Relaxed structures from a DFT study of B on Si's site next to Si on N's site in Si3N4 (P63/m)

They can include metastable forms, forms that only their symmetry keeps from distorting, and reference structures, such as a clean host or a free molecule. Many lattices were held, and may come from another functional. Learned potentials proposed many of the starting structures, and made any amorphous part.

A supercell with the defect (1 B, 47 N and 36 Si atoms, charge +2), relaxed in r2SCAN:
84
Lattice="3.8027 -6.5865 -5.8122 3.8027 6.5865 -5.8122 7.6055 0 5.8122" pbc="T T T"
N 6.225 -1.967 -9.463
N 9.861 -0.113 -9.416
N 6.596 2.183 -9.413
Si 5.398 -1.525 -7.989
Si 9.952 -1.132 -8.04
Si 7.399 2.664 -7.946
N 10.098 -0.27 -6.588
Si 9.871 1.451 -6.57
Si 7.809 -2.657 -6.526
N 6.228 -1.966 -6.523
Si 5.157 1.118 -6.537
N 6.603 2.084 -6.519
N 11.428 -2.205 -5.17
N 5.185 -4.557 -5.085
Si 3.586 -3.903 -5.066
N 8.613 -2.144 -5.078
Si 5.383 -1.542 -5.056
Si 13.001 -1.505 -5.103
Si 10.044 -1.178 -5.094
N 5.16 0.174 -5.086
N 12.831 0.217 -5.094
N 9.03 1.656 -5.104
Si 7.46 2.283 -5.052
N 4.81 4.427 -5.107
Si 6.108 5.579 -5.073
N 3.789 -2.198 -5.036
Si 7.959 4.342 -4.385
N 7.618 -4.371 -3.654
Si 6.002 -4.976 -3.622
N 10.411 -4.375 -3.639
Si 7.808 -2.641 -3.617
N 6.203 -1.967 -3.566
N 10.075 -0.279 -3.612
N 2.395 -0.203 -3.619
Si 5.103 1.091 -3.626
Si 12.812 1.148 -3.624
Si 9.869 1.411 -3.629
N 6.583 1.972 -3.603
N 3.789 2.195 -3.645
N 11.405 2.185 -3.644
Si 3.993 3.901 -3.648
N 7.623 4.377 -2.542
Si 11.212 -3.906 -2.171
N 8.618 -2.17 -2.161
N 11.424 -2.209 -2.157
Si 10.047 -1.188 -2.153
Si 2.39 -1.14 -2.167
N 5.121 0.2 -2.15
N 12.804 0.194 -2.185
N 9.014 1.951 -2.207
Si 7.411 2.556 -2.218
N 4.817 4.387 -2.191
Si 9.25 5.17 -2.217
N 5.208 -4.552 -2.14
Si 5.365 -1.497 -2.094
N 3.769 -2.199 -2.02
Si 5.184 1.196 -0.756
N 6.602 2.209 -0.756
Si 11.605 3.903 -0.752
N 10.008 4.618 -0.784
Si 9.001 -5.396 -0.713
N 7.607 -4.373 -0.727
N 10.4 -4.399 -0.717
Si 7.813 -2.658 -0.714
N 2.342 -0.158 -0.736
N 10.006 -0.215 -0.718
Si 9.829 1.502 -0.727
Si 2.206 1.573 -0.729
N 3.81 2.212 -0.706
N 11.411 2.196 -0.737
N 6.27 -1.799 -0.606
B 6 -1.052 0.629
N 8.619 -2.16 0.733
Si 10.036 -1.145 0.743
N 5.376 0.238 0.707
N 8.984 1.955 0.713
Si 7.42 2.677 0.712
N 6.092 -1.875 1.962
Si 7.808 -2.71 2.131
Si 5.211 1.217 2.17
Si 9.805 1.521 2.178
N 8.551 -2.138 3.589
N 5.224 0.256 3.617
N 8.988 1.989 3.626

A supercell with the defect (1 B, 47 N and 36 Si atoms, charge +2), relaxed in HSE06:
84
Lattice="3.8027 -6.5865 -5.8122 3.8027 6.5865 -5.8122 7.6055 0 5.8122" pbc="T T T"
N 6.225 -1.966 -9.464
N 9.873 -0.113 -9.416
N 6.593 2.183 -9.414
Si 5.398 -1.526 -7.99
Si 9.954 -1.132 -8.041
Si 7.397 2.665 -7.947
N 10.097 -0.269 -6.589
Si 9.87 1.45 -6.57
Si 7.81 -2.658 -6.526
N 6.228 -1.967 -6.524
Si 5.156 1.118 -6.536
N 6.6 2.087 -6.518
N 11.428 -2.204 -5.173
N 5.184 -4.56 -5.084
Si 3.585 -3.903 -5.067
N 8.614 -2.145 -5.078
Si 5.383 -1.544 -5.057
Si 13.001 -1.505 -5.104
Si 10.044 -1.177 -5.095
N 5.162 0.173 -5.085
N 12.829 0.218 -5.094
N 9.027 1.651 -5.104
Si 7.457 2.279 -5.05
N 4.813 4.429 -5.106
Si 6.116 5.577 -5.072
N 3.788 -2.198 -5.036
Si 7.966 4.335 -4.372
N 7.619 -4.371 -3.655
Si 6.003 -4.976 -3.621
N 10.412 -4.375 -3.64
Si 7.809 -2.641 -3.617
N 6.203 -1.968 -3.566
N 10.074 -0.28 -3.612
N 2.397 -0.201 -3.62
Si 5.101 1.09 -3.625
Si 12.809 1.148 -3.624
Si 9.867 1.41 -3.629
N 6.579 1.975 -3.603
N 3.789 2.196 -3.645
N 11.402 2.186 -3.645
Si 3.994 3.903 -3.649
N 7.624 4.375 -2.538
Si 11.212 -3.906 -2.171
N 8.618 -2.17 -2.16
N 11.425 -2.209 -2.157
Si 10.047 -1.188 -2.154
Si 2.392 -1.139 -2.169
N 12.804 0.194 -2.184
N 9.013 1.95 -2.207
Si 7.41 2.556 -2.219
N 4.817 4.39 -2.191
Si 9.248 5.171 -2.215
N 5.205 -4.556 -2.141
Si 5.364 -1.498 -2.094
N 5.123 0.199 -2.15
N 3.769 -2.2 -2.019
Si 5.185 1.195 -0.755
N 6.601 2.209 -0.757
Si 11.606 3.905 -0.751
N 10.009 4.62 -0.784
Si 8.999 -5.395 -0.713
N 7.605 -4.372 -0.727
N 10.398 -4.399 -0.718
Si 7.811 -2.657 -0.714
N 2.349 -0.159 -0.735
N 10.007 -0.214 -0.719
Si 9.829 1.503 -0.727
Si 2.207 1.572 -0.727
N 3.81 2.212 -0.705
N 11.411 2.197 -0.737
N 6.268 -1.799 -0.604
B 6.002 -1.05 0.629
N 8.616 -2.157 0.734
Si 10.037 -1.144 0.742
N 5.379 0.238 0.706
N 8.984 1.956 0.713
Si 7.42 2.677 0.711
N 6.078 -1.876 1.955
Si 7.806 -2.71 2.131
Si 5.212 1.217 2.169
Si 9.805 1.523 2.179
N 8.548 -2.135 3.588
N 5.225 0.257 3.617
N 8.987 1.988 3.628

A supercell with the defect (1 B, 47 N and 36 Si atoms, charge +2), relaxed in PBEsol:
84
Lattice="3.8027 -6.5865 -5.8122 3.8027 6.5865 -5.8122 7.6055 0 5.8122" pbc="T T T"
N 6.238 -1.977 -9.462
N 9.875 -0.101 -9.418
N 6.578 2.181 -9.414
Si 5.405 -1.542 -7.989
Si 9.974 -1.125 -8.043
Si 7.379 2.665 -7.948
N 10.113 -0.259 -6.589
Si 9.862 1.46 -6.573
Si 7.828 -2.659 -6.526
N 6.238 -1.979 -6.523
Si 5.144 1.102 -6.537
N 6.583 2.082 -6.523
N 11.428 -2.205 -5.176
N 5.175 -4.547 -5.086
Si 3.567 -3.903 -5.067
N 8.624 -2.137 -5.076
Si 5.39 -1.561 -5.054
Si 13.008 -1.52 -5.102
Si 10.053 -1.163 -5.094
N 5.159 0.158 -5.085
N 12.825 0.204 -5.093
N 9.013 1.65 -5.107
Si 7.439 2.285 -5.054
N 4.835 4.427 -5.106
Si 6.131 5.587 -5.076
N 3.787 -2.198 -5.033
Si 7.979 4.342 -4.399
N 7.617 -4.37 -3.656
Si 5.996 -4.961 -3.623
N 10.396 -4.377 -3.64
Si 7.822 -2.642 -3.616
N 6.208 -1.983 -3.562
N 10.085 -0.266 -3.61
N 2.404 -0.187 -3.62
Si 5.091 1.075 -3.625
Si 12.797 1.136 -3.624
Si 9.858 1.426 -3.63
N 6.565 1.975 -3.603
N 3.79 2.197 -3.645
N 11.401 2.187 -3.646
Si 4.015 3.901 -3.647
N 7.629 4.377 -2.546
Si 11.194 -3.906 -2.171
N 8.627 -2.163 -2.159
N 11.424 -2.21 -2.156
Si 10.056 -1.175 -2.151
Si 2.4 -1.126 -2.168
N 12.797 0.179 -2.186
N 9.006 1.968 -2.208
Si 7.396 2.569 -2.221
N 4.837 4.387 -2.19
Si 9.259 5.153 -2.215
N 5.197 -4.54 -2.142
Si 5.367 -1.518 -2.09
N 5.114 0.182 -2.149
N 3.764 -2.201 -2.008
Si 5.176 1.182 -0.755
N 6.587 2.208 -0.756
Si 11.626 3.902 -0.75
N 10.021 4.607 -0.779
Si 8.987 -5.411 -0.713
N 7.603 -4.373 -0.728
N 10.383 -4.402 -0.718
Si 7.822 -2.661 -0.713
N 10.012 -0.199 -0.719
N 2.352 -0.143 -0.738
Si 9.822 1.52 -0.729
Si 2.201 1.589 -0.729
N 3.811 2.213 -0.704
N 11.412 2.196 -0.736
N 6.269 -1.815 -0.598
B 6.006 -1.066 0.637
N 8.628 -2.15 0.733
Si 10.045 -1.13 0.742
N 5.373 0.222 0.709
N 8.975 1.967 0.712
Si 7.403 2.678 0.711
N 6.105 -1.885 1.962
Si 7.816 -2.708 2.132
Si 5.2 1.203 2.17
Si 9.8 1.538 2.177
N 8.561 -2.129 3.588
N 5.218 0.243 3.617
N 8.978 1.999 3.625

A supercell with the defect (1 B, 47 N and 36 Si atoms, charge +2), relaxed in RPBE:
84
Lattice="3.8027 -6.5865 -5.8122 3.8027 6.5865 -5.8122 7.6055 0 5.8122" pbc="T T T"
N 6.239 -1.971 -9.463
N 9.863 -0.102 -9.418
N 6.582 2.179 -9.413
Si 5.406 -1.539 -7.99
Si 9.969 -1.125 -8.043
Si 7.382 2.664 -7.947
N 10.111 -0.26 -6.589
Si 9.863 1.459 -6.573
Si 7.825 -2.657 -6.525
N 6.238 -1.973 -6.523
Si 5.148 1.104 -6.537
N 6.586 2.082 -6.522
N 11.428 -2.205 -5.176
N 5.175 -4.55 -5.086
Si 3.569 -3.904 -5.067
N 8.62 -2.132 -5.076
Si 5.389 -1.558 -5.055
Si 13.009 -1.517 -5.103
Si 10.052 -1.164 -5.094
N 5.161 0.16 -5.086
N 12.831 0.206 -5.093
N 9.012 1.649 -5.107
Si 7.443 2.289 -5.054
N 4.834 4.426 -5.107
Si 6.129 5.585 -5.075
N 3.787 -2.198 -5.032
Si 7.973 4.347 -4.403
N 7.618 -4.37 -3.656
Si 5.995 -4.962 -3.623
N 10.4 -4.38 -3.641
Si 7.819 -2.64 -3.616
N 6.207 -1.977 -3.562
N 10.084 -0.268 -3.61
N 2.4 -0.19 -3.619
Si 5.093 1.077 -3.626
Si 12.801 1.137 -3.624
Si 9.858 1.424 -3.63
N 6.57 1.97 -3.604
N 3.791 2.197 -3.645
N 11.402 2.187 -3.646
Si 4.013 3.902 -3.648
N 7.628 4.378 -2.544
Si 11.197 -3.908 -2.171
N 8.622 -2.159 -2.159
N 11.425 -2.21 -2.157
Si 10.054 -1.176 -2.151
Si 2.397 -1.128 -2.167
N 12.803 0.181 -2.186
N 9.006 1.964 -2.208
Si 7.398 2.565 -2.222
N 4.834 4.389 -2.19
Si 9.26 5.155 -2.216
N 5.197 -4.542 -2.141
Si 5.366 -1.515 -2.09
N 5.117 0.184 -2.149
N 3.764 -2.201 -2.004
Si 5.177 1.183 -0.755
N 6.59 2.205 -0.756
Si 11.623 3.903 -0.751
N 10.021 4.61 -0.779
Si 8.99 -5.409 -0.713
N 7.604 -4.372 -0.727
N 10.387 -4.405 -0.718
Si 7.821 -2.659 -0.713
N 10.008 -0.201 -0.719
N 2.346 -0.145 -0.737
Si 9.823 1.517 -0.728
Si 2.2 1.586 -0.729
N 3.81 2.213 -0.703
N 11.412 2.196 -0.737
N 6.267 -1.816 -0.599
B 6.005 -1.067 0.636
N 8.627 -2.15 0.732
Si 10.043 -1.132 0.742
N 5.37 0.222 0.71
N 8.974 1.961 0.713
Si 7.406 2.677 0.711
N 6.108 -1.885 1.965
Si 7.816 -2.707 2.132
Si 5.202 1.205 2.17
Si 9.8 1.534 2.178
N 8.557 -2.126 3.588
N 5.223 0.245 3.617
N 8.978 1.995 3.625
